Relaxed structures: Cmcm CrB(010) on Fm-3m BaF2(111)

12 cells of CrB(010) on 6 of BaF2(111), with [100] along [10-1]; the film is strained by +2.1% and −4.6% in the plane and +0.8% along its normal. The learned potential PET-MAD placed the film on the substrate, for up to three pairs of terminations. DFT then relaxed up to 6 Å on each side of the interface, with the rest of the substrate held and the rest of the film rigid, and the same atoms of each slab alone.

The interface (72 B, 36 Ba, 72 Cr and 72 F atoms), relaxed in r2SCAN+rVV10:
252
Lattice="-8.7048 0 0 2.1762 -11.3079 0 0 0 44.8" pbc="T T F"
F -4.352 -7.54 6.622
F 0 -7.54 6.622
F -6.528 -3.771 6.622
F -2.176 -3.771 6.622
F -4.352 -0.002 6.622
F 0 -0.002 6.622
Ba -4.355 -10.057 7.447
Ba -0.003 -10.057 7.447
Ba -6.532 -6.287 7.447
Ba -2.179 -6.287 7.447
Ba -4.355 -2.518 7.447
Ba -0.003 -2.518 7.447
F -6.529 -8.799 8.354
F -2.177 -8.799 8.354
F -4.353 -5.029 8.354
F -0.001 -5.029 8.354
F -6.529 -1.26 8.354
F -2.177 -1.26 8.354
F -4.352 -10.05 10.091
F 0.001 -10.05 10.091
F -6.528 -6.28 10.091
F -2.175 -6.28 10.091
F -4.352 -2.511 10.091
F 0.001 -2.511 10.091
Ba -6.533 -8.796 11
Ba -2.181 -8.796 11
Ba -4.357 -5.026 11
Ba -0.005 -5.026 11
Ba -6.533 -1.257 11
Ba -2.181 -1.257 11
F -4.352 -7.539 11.901
F 0 -7.539 11.901
F -6.529 -3.769 11.901
F -2.176 -3.769 11.901
F -4.352 0 11.901
F 0 0 11.901
F -6.529 -8.795 13.678
F -2.176 -8.795 13.678
F -4.352 -5.026 13.678
F 0 -5.026 13.678
F -6.529 -1.256 13.678
F -2.176 -1.256 13.678
Ba -4.352 -7.539 14.567
Ba 0 -7.539 14.567
Ba -6.529 -3.769 14.567
Ba -2.176 -3.769 14.567
Ba -4.352 0 14.567
Ba 0 0 14.567
F -4.352 -10.051 15.455
F 0 -10.051 15.455
F -6.529 -6.282 15.455
F -2.176 -6.282 15.455
F -4.352 -2.513 15.455
F 0 -2.513 15.455
F -4.352 -7.539 17.232
F 0 -7.539 17.232
F -6.529 -3.769 17.232
F -2.176 -3.769 17.232
F -4.352 0 17.232
F 0 0 17.232
Ba -4.352 -10.051 18.12
Ba 0 -10.051 18.12
Ba -6.529 -6.282 18.12
Ba -2.176 -6.282 18.12
Ba -4.352 -2.513 18.12
Ba 0 -2.513 18.12
F -6.529 -8.795 19.009
F -2.176 -8.795 19.009
F -4.352 -5.026 19.009
F 0 -5.026 19.009
F -6.529 -1.256 19.009
F -2.176 -1.256 19.009
F -4.352 -10.051 20.786
F 0 -10.051 20.786
F -6.529 -6.282 20.786
F -2.176 -6.282 20.786
F -4.352 -2.513 20.786
F 0 -2.513 20.786
Ba -6.528 -8.797 21.681
Ba -2.175 -8.805 21.708
Ba -4.357 -5.037 21.678
Ba -0.008 -5.024 21.667
Ba -6.524 -1.252 21.66
Ba -2.2 -1.251 21.681
F -6.52 -3.757 22.545
F -2.197 -11.296 22.649
F -4.326 -7.55 22.601
F -0.017 -7.555 22.583
F -2.204 -3.755 22.557
F -0.013 -0.026 22.554
F -6.483 -8.782 24.295
F -0.028 -5.003 24.267
F -6.521 -1.236 24.324
F -4.399 -5.113 24.363
F -2.273 -1.206 24.366
F -2.201 -8.853 24.467
Ba -2.232 -3.794 25.23
Ba -6.553 -3.747 25.207
Ba -0.024 -0.14 25.207
Ba -4.385 -7.563 25.275
Ba 0.019 -7.489 25.259
Ba -4.447 -0.06 25.363
F -2.046 -6.183 26.136
F -4.382 -2.608 26.075
F -6.762 -6.051 26.167
F -4.628 -10.19 26.324
F -0.062 -2.671 26.25
F 0.828 -9.733 26.532
Cr -7.416 -5.684 28.218
Cr -1.677 -5.705 28.218
Cr -4.365 -2.797 28.193
Cr -1.381 -2.783 28.247
Cr -4.876 -11.227 28.282
Cr 0.883 -11.21 28.313
Cr 1.051 -8.572 28.314
Cr -4.724 -8.522 28.348
Cr -4.565 -5.659 28.323
Cr -7.332 -2.791 28.265
Cr -1.995 -11.276 28.378
Cr -1.846 -8.493 28.362
B -0.266 -7.088 28.705
B -0.101 -4.274 28.73
B -5.927 -4.211 28.677
B -2.985 -4.222 28.655
B -5.744 -1.393 28.712
B -2.789 -1.395 28.7
B -3.339 -9.884 28.842
B -6.093 -7.101 28.77
B -3.214 -7.077 28.765
B 0.076 -1.337 28.769
B -6.251 -9.889 28.872
B -0.517 -9.885 28.878
B -5.818 -2.82 29.746
B -2.906 -2.824 29.731
B -6.353 -11.306 29.849
B -0.374 -8.454 29.849
B -0.198 -5.662 29.751
B -6.015 -5.636 29.779
B -3.087 -5.629 29.773
B -0.016 -2.823 29.791
B -5.646 -0.013 29.841
B -6.188 -8.462 29.857
B -3.28 -8.46 29.867
B -2.727 -0.018 29.852
Cr -4.818 -9.891 30.517
Cr -1.923 -9.893 30.536
Cr 0.982 -9.887 30.516
Cr -4.644 -7.038 30.502
Cr -1.729 -7.033 30.485
Cr 1.162 -7.04 30.484
Cr -7.361 -4.234 30.463
Cr -4.456 -4.223 30.457
Cr -1.557 -4.234 30.451
Cr -7.176 -1.424 30.483
Cr -4.276 -1.438 30.475
Cr -1.379 -1.426 30.491
Cr -6.179 -8.468 32.113
Cr -3.277 -8.466 32.114
Cr -0.376 -8.466 32.111
Cr -5.998 -5.638 32.09
Cr -3.097 -5.64 32.088
Cr -0.196 -5.643 32.092
Cr -5.819 -2.826 32.087
Cr -2.918 -2.824 32.084
Cr -0.017 -2.827 32.089
Cr -8.542 0 32.112
Cr -5.639 -0.004 32.107
Cr -2.74 -0.004 32.109
B -4.822 -9.888 32.74
B -1.92 -9.888 32.74
B 0.982 -9.888 32.74
B -4.64 -7.061 32.74
B -1.739 -7.061 32.74
B 1.163 -7.061 32.74
B -7.36 -4.234 32.74
B -4.459 -4.234 32.74
B -1.557 -4.234 32.74
B -7.179 -1.407 32.74
B -4.277 -1.407 32.74
B -1.376 -1.407 32.74
B -4.912 -11.302 33.759
B -2.011 -11.302 33.759
B 0.891 -11.302 33.759
B -4.731 -8.475 33.759
B -1.829 -8.475 33.759
B 1.072 -8.475 33.759
B -7.451 -5.648 33.759
B -4.55 -5.648 33.759
B -1.648 -5.648 33.759
B -7.27 -2.821 33.759
B -4.368 -2.821 33.759
B -1.467 -2.821 33.759
Cr -6.27 -9.887 34.391
Cr -3.369 -9.887 34.391
Cr -0.467 -9.887 34.391
Cr -6.089 -7.06 34.391
Cr -3.187 -7.06 34.391
Cr -0.286 -7.06 34.391
Cr -5.908 -4.233 34.391
Cr -3.006 -4.233 34.391
Cr -0.105 -4.233 34.391
Cr -5.726 -1.406 34.391
Cr -2.825 -1.406 34.391
Cr 0.077 -1.406 34.391
Cr -4.911 -11.301 35.996
Cr -2.009 -11.301 35.996
Cr 0.892 -11.301 35.996
Cr -4.73 -8.474 35.996
Cr -1.828 -8.474 35.996
Cr 1.074 -8.474 35.996
Cr -7.45 -5.647 35.996
Cr -4.548 -5.647 35.996
Cr -1.647 -5.647 35.996
Cr -7.269 -2.82 35.996
Cr -4.367 -2.82 35.996
Cr -1.465 -2.82 35.996
B -6.272 -9.888 36.661
B -3.371 -9.888 36.661
B -0.469 -9.888 36.661
B -6.091 -7.061 36.661
B -3.189 -7.061 36.661
B -0.288 -7.061 36.661
B -5.91 -4.234 36.661
B -3.008 -4.234 36.661
B -0.106 -4.234 36.661
B -5.728 -1.407 36.661
B -2.827 -1.407 36.661
B 0.075 -1.407 36.661
B -6.361 -11.301 37.737
B -3.459 -11.301 37.737
B -0.557 -11.301 37.737
B -6.179 -8.474 37.737
B -3.278 -8.474 37.737
B -0.376 -8.474 37.737
B -5.998 -5.647 37.737
B -3.096 -5.647 37.737
B -0.195 -5.647 37.737
B -5.817 -2.82 37.737
B -2.915 -2.82 37.737
B -0.013 -2.82 37.737
Cr -4.821 -9.887 38.19
Cr -1.919 -9.887 38.19
Cr 0.982 -9.887 38.19
Cr -4.64 -7.06 38.19
Cr -1.738 -7.06 38.19
Cr 1.164 -7.06 38.19
Cr -7.36 -4.233 38.19
Cr -4.458 -4.233 38.19
Cr -1.557 -4.233 38.19
Cr -7.179 -1.406 38.19
Cr -4.277 -1.406 38.19
Cr -1.375 -1.406 38.19

The strained slab of Cmcm CrB(010) alone (72 B and 72 Cr atoms), relaxed in r2SCAN+rVV10:
144
Lattice="-8.7048 0 0 2.1762 -11.3079 0 0 0 23.04" pbc="T T F"
Cr -4.761 -8.491 6.585
Cr -1.859 -8.491 6.585
Cr 1.043 -8.491 6.585
Cr -7.481 -5.664 6.585
Cr -4.579 -5.664 6.585
Cr -1.678 -5.664 6.585
Cr -7.299 -2.837 6.585
Cr -4.398 -2.837 6.585
Cr -1.496 -2.837 6.585
Cr -7.118 -0.01 6.585
Cr -4.216 -0.01 6.585
Cr -1.315 -0.01 6.585
B -6.302 -9.905 7.011
B -3.4 -9.905 7.011
B -0.499 -9.905 7.011
B -6.121 -7.078 7.011
B -3.219 -7.078 7.011
B -0.317 -7.078 7.011
B -5.939 -4.251 7.011
B -3.038 -4.251 7.011
B -0.136 -4.251 7.011
B -5.758 -1.424 7.011
B -2.856 -1.424 7.011
B 0.045 -1.424 7.011
B -6.211 -8.491 8.083
B -3.31 -8.491 8.083
B -0.408 -8.491 8.083
B -6.03 -5.664 8.083
B -3.128 -5.664 8.083
B -0.227 -5.664 8.083
B -5.849 -2.837 8.083
B -2.947 -2.837 8.083
B -0.045 -2.837 8.083
B -8.569 -0.01 8.083
B -5.667 -0.01 8.083
B -2.766 -0.01 8.083
Cr -4.851 -9.905 8.765
Cr -1.95 -9.905 8.764
Cr 0.952 -9.905 8.765
Cr -4.67 -7.078 8.765
Cr -1.768 -7.078 8.765
Cr 1.133 -7.078 8.765
Cr -7.39 -4.251 8.765
Cr -4.489 -4.251 8.765
Cr -1.587 -4.251 8.764
Cr -7.209 -1.424 8.765
Cr -4.307 -1.424 8.765
Cr -1.406 -1.424 8.765
Cr -6.211 -8.491 10.374
Cr -3.31 -8.491 10.374
Cr -0.408 -8.491 10.374
Cr -6.03 -5.664 10.374
Cr -3.128 -5.664 10.374
Cr -0.227 -5.664 10.374
Cr -5.849 -2.837 10.374
Cr -2.947 -2.837 10.374
Cr -0.046 -2.837 10.374
Cr -8.569 -0.01 10.374
Cr -5.667 -0.01 10.374
Cr -2.766 -0.01 10.374
B -4.851 -9.905 11.013
B -1.95 -9.905 11.013
B 0.952 -9.905 11.013
B -4.67 -7.078 11.013
B -1.768 -7.078 11.013
B 1.133 -7.078 11.013
B -7.39 -4.251 11.013
B -4.489 -4.251 11.013
B -1.587 -4.251 11.013
B -7.209 -1.424 11.013
B -4.307 -1.424 11.013
B -1.406 -1.424 11.013
B -4.761 -8.491 12.031
B -1.859 -8.491 12.031
B 1.042 -8.491 12.031
B -7.481 -5.664 12.031
B -4.579 -5.664 12.031
B -1.678 -5.664 12.031
B -7.3 -2.837 12.031
B -4.398 -2.837 12.031
B -1.496 -2.837 12.031
B -7.118 -0.011 12.031
B -4.217 -0.011 12.031
B -1.315 -0.011 12.031
Cr -6.3 -9.904 12.664
Cr -3.399 -9.904 12.664
Cr -0.497 -9.904 12.664
Cr -6.119 -7.077 12.664
Cr -3.217 -7.077 12.664
Cr -0.316 -7.077 12.664
Cr -5.937 -4.25 12.664
Cr -3.036 -4.25 12.664
Cr -0.134 -4.25 12.664
Cr -5.756 -1.423 12.664
Cr -2.854 -1.423 12.664
Cr 0.047 -1.423 12.664
Cr -4.759 -8.49 14.269
Cr -1.858 -8.49 14.269
Cr 1.044 -8.49 14.269
Cr -7.48 -5.663 14.269
Cr -4.578 -5.663 14.269
Cr -1.676 -5.663 14.269
Cr -7.298 -2.836 14.269
Cr -4.397 -2.836 14.269
Cr -1.495 -2.836 14.269
Cr -7.117 -0.009 14.269
Cr -4.215 -0.009 14.269
Cr -1.314 -0.009 14.269
B -6.302 -9.904 14.933
B -3.4 -9.904 14.933
B -0.499 -9.904 14.933
B -6.121 -7.077 14.933
B -3.219 -7.077 14.933
B -0.318 -7.077 14.933
B -5.939 -4.25 14.933
B -3.038 -4.25 14.933
B -0.136 -4.25 14.933
B -5.758 -1.423 14.933
B -2.856 -1.423 14.933
B 0.045 -1.423 14.933
B -6.209 -8.491 16.01
B -3.308 -8.491 16.01
B -0.406 -8.491 16.01
B -6.028 -5.664 16.01
B -3.126 -5.664 16.01
B -0.225 -5.664 16.01
B -5.846 -2.837 16.01
B -2.945 -2.837 16.01
B -0.043 -2.837 16.01
B -8.567 -0.01 16.01
B -5.665 -0.01 16.01
B -2.763 -0.01 16.01
Cr -4.851 -9.904 16.463
Cr -1.949 -9.904 16.463
Cr 0.952 -9.904 16.463
Cr -4.669 -7.077 16.463
Cr -1.768 -7.077 16.463
Cr 1.134 -7.077 16.463
Cr -7.39 -4.25 16.463
Cr -4.488 -4.25 16.463
Cr -1.587 -4.25 16.463
Cr -7.208 -1.423 16.463
Cr -4.307 -1.423 16.463
Cr -1.405 -1.423 16.463

The interface (72 B, 36 Ba, 72 Cr and 72 F atoms), relaxed in r2SCAN+rVV10:
252
Lattice="-8.7048 0 0 2.1762 -11.3079 0 0 0 46.08" pbc="T T F"
F -4.352 -7.54 7.035
F 0 -7.54 7.035
F -6.528 -3.771 7.035
F -2.176 -3.771 7.035
F -4.352 -0.002 7.035
F 0 -0.002 7.035
Ba -4.355 -10.057 7.86
Ba -0.003 -10.057 7.86
Ba -6.532 -6.287 7.86
Ba -2.179 -6.287 7.86
Ba -4.355 -2.518 7.86
Ba -0.003 -2.518 7.86
F -6.529 -8.799 8.768
F -2.177 -8.799 8.768
F -4.353 -5.029 8.768
F -0.001 -5.029 8.768
F -6.529 -1.26 8.768
F -2.177 -1.26 8.768
F -4.352 -10.05 10.504
F 0.001 -10.05 10.504
F -6.528 -6.28 10.504
F -2.175 -6.28 10.504
F -4.352 -2.511 10.504
F 0.001 -2.511 10.504
Ba -6.533 -8.796 11.414
Ba -2.181 -8.796 11.414
Ba -4.357 -5.026 11.414
Ba -0.005 -5.026 11.414
Ba -6.533 -1.257 11.414
Ba -2.181 -1.257 11.414
F -4.352 -7.539 12.315
F 0 -7.539 12.315
F -6.529 -3.769 12.315
F -2.176 -3.769 12.315
F -4.352 0 12.315
F 0 0 12.315
F -6.529 -8.795 14.092
F -2.176 -8.795 14.092
F -4.352 -5.026 14.092
F 0 -5.026 14.092
F -6.529 -1.256 14.092
F -2.176 -1.256 14.092
Ba -4.352 -7.539 14.98
Ba 0 -7.539 14.98
Ba -6.529 -3.769 14.98
Ba -2.176 -3.769 14.98
Ba -4.352 0 14.98
Ba 0 0 14.98
F -4.352 -10.051 15.869
F 0 -10.051 15.869
F -6.529 -6.282 15.869
F -2.176 -6.282 15.869
F -4.352 -2.513 15.869
F 0 -2.513 15.869
F -4.352 -7.539 17.646
F 0 -7.539 17.646
F -6.529 -3.769 17.646
F -2.176 -3.769 17.646
F -4.352 0 17.646
F 0 0 17.646
Ba -4.352 -10.051 18.534
Ba 0 -10.051 18.534
Ba -6.529 -6.282 18.534
Ba -2.176 -6.282 18.534
Ba -4.352 -2.513 18.534
Ba 0 -2.513 18.534
F -6.529 -8.795 19.422
F -2.176 -8.795 19.422
F -4.352 -5.026 19.422
F 0 -5.026 19.422
F -6.529 -1.256 19.422
F -2.176 -1.256 19.422
F -4.352 -10.051 21.199
F 0 -10.051 21.199
F -6.529 -6.282 21.199
F -2.176 -6.282 21.199
F -4.352 -2.513 21.199
F 0 -2.513 21.199
Ba -6.526 -8.782 22.076
Ba -2.187 -8.797 22.097
Ba -4.348 -5.024 22.075
Ba -0.001 -5.009 22.085
Ba -6.53 -1.249 22.11
Ba -2.169 -1.248 22.117
F -6.52 -11.285 23.006
F -4.356 -7.522 22.979
F -0.012 -7.517 22.973
F -2.182 -3.757 22.993
F -6.518 -3.748 22.994
F -4.351 -0.026 23.044
F -6.47 -8.781 24.703
F -2.292 -8.834 24.724
F -4.346 -5.008 24.711
F 0.009 -4.851 24.737
F -2.025 -1.269 24.805
F -6.632 -1.185 24.821
Ba -0.022 -7.496 25.584
Ba -6.457 -3.789 25.621
Ba -2.212 -3.782 25.632
Ba -2.174 -11.28 25.684
Ba -6.533 -11.153 25.657
Ba -4.363 -7.474 25.657
F -0.019 -9.986 26.122
F -4.337 -2.483 26.082
F -6.581 -6.267 26.242
F -2.153 -6.268 26.203
F -4.47 -9.793 26.893
F 0.159 -2.435 27.05
B 0.227 -2.47 28.507
B -6.127 -10.997 28.894
B -3.172 -10.984 28.934
B -0.297 -10.967 28.907
B -5.935 -8.104 28.891
B -3.005 -8.1 28.871
B -0.116 -8.113 28.892
B -5.742 -5.264 28.899
B -2.85 -5.277 28.905
B 0.059 -5.237 28.862
B -5.576 -2.462 28.868
B -2.642 -2.468 28.869
Cr -4.553 -9.551 29.091
Cr -1.651 -9.532 29.342
Cr 1.242 -9.533 29.332
Cr -7.29 -6.684 29.304
Cr -1.478 -6.694 29.319
Cr -4.212 -3.874 29.348
Cr -4.382 -6.695 29.353
Cr -7.11 -3.863 29.375
Cr -1.327 -3.888 29.386
Cr -6.901 -1.053 29.374
Cr -3.995 -1.064 29.364
Cr -1.121 -1.061 29.377
Cr -6.101 -10.938 31.004
Cr -3.209 -10.934 31.018
Cr -0.298 -10.941 31.024
Cr -5.927 -8.123 30.994
Cr -3.023 -8.119 30.991
Cr -0.12 -8.11 30.998
Cr -5.743 -5.285 31.019
Cr -2.835 -5.285 31.022
Cr 0.063 -5.288 31.004
Cr -5.566 -2.461 31.012
Cr -2.657 -2.466 31.017
Cr 0.242 -2.46 30.952
B -4.564 -9.525 31.602
B -1.662 -9.529 31.619
B 1.243 -9.526 31.617
B -7.279 -6.705 31.617
B -4.385 -6.702 31.616
B -1.484 -6.705 31.624
B -7.107 -3.875 31.63
B -4.202 -3.875 31.632
B -1.298 -3.878 31.634
B -6.918 -1.041 31.627
B -4.022 -1.043 31.628
B -1.109 -1.044 31.628
B -4.654 -10.932 32.647
B -4.475 -8.118 32.637
B -1.572 -8.117 32.645
B 1.333 -8.115 32.644
B -7.016 -2.458 32.647
B -1.203 -2.46 32.649
B -1.754 -10.938 32.655
B 1.156 -10.937 32.651
B -7.195 -5.291 32.652
B -4.292 -5.29 32.656
B -1.388 -5.291 32.656
B -4.111 -2.459 32.658
Cr -6.013 -9.524 33.282
Cr -3.112 -9.521 33.281
Cr -0.209 -9.524 33.282
Cr -5.832 -6.704 33.282
Cr -2.933 -6.707 33.284
Cr -0.028 -6.704 33.282
Cr -5.656 -3.875 33.284
Cr -2.749 -3.873 33.287
Cr 0.152 -3.873 33.277
Cr -8.37 -1.047 33.278
Cr -5.473 -1.044 33.286
Cr -2.564 -1.045 33.283
Cr -4.653 -10.939 34.916
Cr -1.752 -10.939 34.916
Cr 1.15 -10.939 34.916
Cr -4.472 -8.112 34.916
Cr -1.571 -8.112 34.916
Cr 1.331 -8.112 34.916
Cr -7.192 -5.285 34.916
Cr -4.291 -5.285 34.916
Cr -1.389 -5.285 34.916
Cr -7.011 -2.458 34.916
Cr -4.109 -2.458 34.916
Cr -1.208 -2.458 34.916
B -6.013 -9.526 35.545
B -3.112 -9.526 35.545
B -0.21 -9.526 35.545
B -5.832 -6.699 35.545
B -2.93 -6.699 35.545
B -0.029 -6.699 35.545
B -5.651 -3.872 35.545
B -2.749 -3.872 35.545
B 0.152 -3.872 35.545
B -8.371 -1.045 35.545
B -5.469 -1.045 35.545
B -2.568 -1.045 35.545
B -6.104 -10.94 36.596
B -3.203 -10.94 36.596
B -0.301 -10.94 36.596
B -5.923 -8.113 36.596
B -3.022 -8.113 36.596
B -0.12 -8.113 36.596
B -5.742 -5.286 36.596
B -2.84 -5.286 36.596
B 0.061 -5.286 36.596
B -5.56 -2.459 36.596
B -2.659 -2.459 36.596
B 0.243 -2.459 36.596
Cr -4.562 -9.526 37.168
Cr -1.661 -9.526 37.168
Cr 1.241 -9.526 37.168
Cr -7.282 -6.699 37.168
Cr -4.381 -6.699 37.168
Cr -1.479 -6.699 37.168
Cr -7.101 -3.872 37.168
Cr -4.199 -3.872 37.168
Cr -1.298 -3.872 37.168
Cr -6.92 -1.046 37.168
Cr -4.018 -1.046 37.168
Cr -1.117 -1.046 37.168
Cr -6.103 -10.938 38.879
Cr -3.202 -10.938 38.879
Cr -0.3 -10.938 38.879
Cr -5.922 -8.111 38.879
Cr -3.02 -8.111 38.879
Cr -0.119 -8.111 38.879
Cr -5.741 -5.284 38.879
Cr -2.839 -5.284 38.879
Cr 0.062 -5.284 38.879
Cr -5.559 -2.457 38.879
Cr -2.658 -2.457 38.879
Cr 0.244 -2.457 38.879
B -4.562 -9.525 39.268
B -1.661 -9.525 39.268
B 1.241 -9.525 39.268
B -7.282 -6.698 39.268
B -4.381 -6.698 39.268
B -1.479 -6.698 39.268
B -7.101 -3.871 39.268
B -4.199 -3.871 39.268
B -1.298 -3.871 39.268
B -6.92 -1.044 39.268
B -4.018 -1.044 39.268
B -1.116 -1.044 39.268

The strained slab of Cmcm CrB(010) alone (72 B and 72 Cr atoms), relaxed in r2SCAN+rVV10:
144
Lattice="-8.7048 0 0 2.1762 -11.3079 0 0 0 24" pbc="T T F"
B -6.088 -10.799 6.775
B -3.187 -10.799 6.775
B -0.285 -10.799 6.775
B -5.907 -7.972 6.775
B -3.005 -7.972 6.775
B -0.104 -7.972 6.775
B -5.726 -5.146 6.775
B -2.824 -5.146 6.775
B 0.078 -5.145 6.775
B -5.544 -2.318 6.775
B -2.643 -2.318 6.775
B 0.259 -2.319 6.775
Cr -4.547 -9.386 7.228
Cr -1.645 -9.386 7.228
Cr 1.256 -9.386 7.228
Cr -7.267 -6.559 7.228
Cr -4.365 -6.559 7.228
Cr -1.464 -6.559 7.228
Cr -7.086 -3.732 7.228
Cr -4.184 -3.732 7.228
Cr -1.282 -3.732 7.228
Cr -6.904 -0.905 7.228
Cr -4.003 -0.905 7.228
Cr -1.101 -0.905 7.228
Cr -6.088 -10.8 8.904
Cr -3.186 -10.8 8.904
Cr -0.285 -10.8 8.904
Cr -5.907 -7.973 8.904
Cr -3.005 -7.973 8.904
Cr -0.103 -7.973 8.904
Cr -5.725 -5.146 8.904
Cr -2.824 -5.146 8.904
Cr 0.078 -5.146 8.904
Cr -5.544 -2.319 8.904
Cr -2.642 -2.319 8.904
Cr 0.259 -2.319 8.904
B -4.547 -9.386 9.516
B -1.645 -9.386 9.516
B 1.257 -9.386 9.516
B -7.267 -6.559 9.516
B -4.365 -6.559 9.516
B -1.464 -6.559 9.516
B -7.085 -3.732 9.516
B -4.184 -3.732 9.516
B -1.282 -3.732 9.516
B -6.904 -0.905 9.516
B -4.002 -0.905 9.516
B -1.101 -0.905 9.516
B -4.637 -10.8 10.545
B -1.736 -10.8 10.545
B 1.166 -10.8 10.545
B -4.456 -7.973 10.545
B -1.554 -7.973 10.545
B 1.347 -7.973 10.545
B -7.176 -5.146 10.545
B -4.274 -5.146 10.545
B -1.373 -5.146 10.545
B -6.995 -2.319 10.545
B -4.093 -2.319 10.545
B -1.191 -2.319 10.545
Cr -5.997 -9.386 11.177
Cr -3.096 -9.386 11.177
Cr -0.194 -9.386 11.177
Cr -5.816 -6.559 11.177
Cr -2.914 -6.559 11.177
Cr -0.013 -6.559 11.177
Cr -5.635 -3.732 11.178
Cr -2.733 -3.732 11.178
Cr 0.169 -3.732 11.178
Cr -8.355 -0.905 11.178
Cr -5.453 -0.905 11.177
Cr -2.551 -0.905 11.178
Cr -4.637 -10.8 12.81
Cr -1.735 -10.8 12.81
Cr 1.166 -10.8 12.81
Cr -4.456 -7.973 12.81
Cr -1.554 -7.973 12.81
Cr 1.347 -7.973 12.81
Cr -7.176 -5.146 12.81
Cr -4.274 -5.146 12.81
Cr -1.373 -5.146 12.81
Cr -6.995 -2.319 12.81
Cr -4.093 -2.319 12.81
Cr -1.191 -2.319 12.81
B -5.997 -9.386 13.439
B -3.095 -9.386 13.439
B -0.194 -9.386 13.439
B -5.816 -6.559 13.439
B -2.914 -6.559 13.439
B -0.012 -6.559 13.439
B -5.634 -3.732 13.439
B -2.733 -3.732 13.439
B 0.169 -3.732 13.439
B -8.354 -0.905 13.439
B -5.453 -0.905 13.439
B -2.551 -0.905 13.439
B -6.088 -10.8 14.49
B -3.186 -10.8 14.49
B -0.285 -10.8 14.49
B -5.907 -7.973 14.49
B -3.005 -7.973 14.49
B -0.104 -7.973 14.49
B -5.725 -5.146 14.49
B -2.824 -5.146 14.49
B 0.078 -5.146 14.49
B -5.544 -2.319 14.49
B -2.642 -2.319 14.49
B 0.259 -2.319 14.49
Cr -4.546 -9.387 15.062
Cr -1.644 -9.387 15.062
Cr 1.257 -9.387 15.062
Cr -7.266 -6.56 15.062
Cr -4.364 -6.56 15.062
Cr -1.463 -6.56 15.062
Cr -7.085 -3.733 15.062
Cr -4.183 -3.733 15.062
Cr -1.282 -3.733 15.062
Cr -6.903 -0.906 15.062
Cr -4.002 -0.906 15.062
Cr -1.1 -0.906 15.062
Cr -6.087 -10.799 16.773
Cr -3.185 -10.799 16.773
Cr -0.284 -10.799 16.773
Cr -5.906 -7.972 16.773
Cr -3.004 -7.972 16.773
Cr -0.102 -7.972 16.773
Cr -5.724 -5.145 16.773
Cr -2.823 -5.145 16.773
Cr 0.079 -5.145 16.773
Cr -5.543 -2.318 16.773
Cr -2.641 -2.318 16.773
Cr 0.26 -2.318 16.773
B -4.546 -9.386 17.162
B -1.644 -9.386 17.162
B 1.257 -9.386 17.162
B -7.266 -6.559 17.162
B -4.364 -6.559 17.162
B -1.463 -6.559 17.162
B -7.085 -3.732 17.162
B -4.183 -3.732 17.162
B -1.282 -3.732 17.162
B -6.903 -0.905 17.162
B -4.002 -0.905 17.162
B -1.1 -0.905 17.162
